Relaxed structures from a DFT study of a free-standing (001) film of 7 cation layers cut from α-PbO2-type (Pbcn) SnO2; indexed on a 4.7 × 5.7 × 5.2 Å cell, bare

They can include metastable forms, forms that only their symmetry keeps from distorting, and reference structures, such as a clean host or a free molecule. Many lattices were held, and may come from another functional. Learned potentials proposed many of the starting structures, and made any amorphous part.

A film (28 O and 14 Sn atoms), relaxed in r2SCAN+rVV10:
42
Lattice="4.7244 0 0 0 5.7302 0 0 0 31.5" pbc="T T F"
O 3.793 2.562 6.989
O 3.312 5.427 6.989
Sn 4.532 0.989 7.912
Sn 2.573 3.854 7.912
O 1.4 2.202 8.654
O 0.981 5.067 8.654
O 3.651 0.66 9.71
O 3.453 3.525 9.71
Sn 2.339 1.959 10.516
Sn 0.041 4.824 10.516
O 1.112 0.631 11.418
O 1.267 3.496 11.417
O 3.443 2.267 12.247
O 3.66 5.132 12.246
Sn 4.723 0.971 13.139
Sn 2.381 3.837 13.139
O 1.277 2.274 14.031
O 1.101 5.139 14.031
O 3.642 0.626 14.858
O 3.461 3.491 14.858
Sn 2.37 1.931 15.75
Sn 0.008 4.796 15.75
O 1.099 0.626 16.642
O 1.279 3.491 16.643
O 3.463 2.275 17.469
O 3.64 5.14 17.47
Sn 0.018 0.972 18.361
Sn 2.36 3.837 18.361
O 1.298 2.267 19.254
O 1.081 5.133 19.254
O 3.629 0.631 20.083
O 3.475 3.497 20.083
Sn 2.404 1.96 20.985
Sn 4.701 4.825 20.985
O 1.091 0.661 21.79
O 1.289 3.526 21.79
O 3.343 2.203 22.846
O 3.762 5.068 22.847
Sn 0.211 0.991 23.589
Sn 2.17 3.856 23.589
O 0.949 2.564 24.511
O 1.431 5.429 24.511
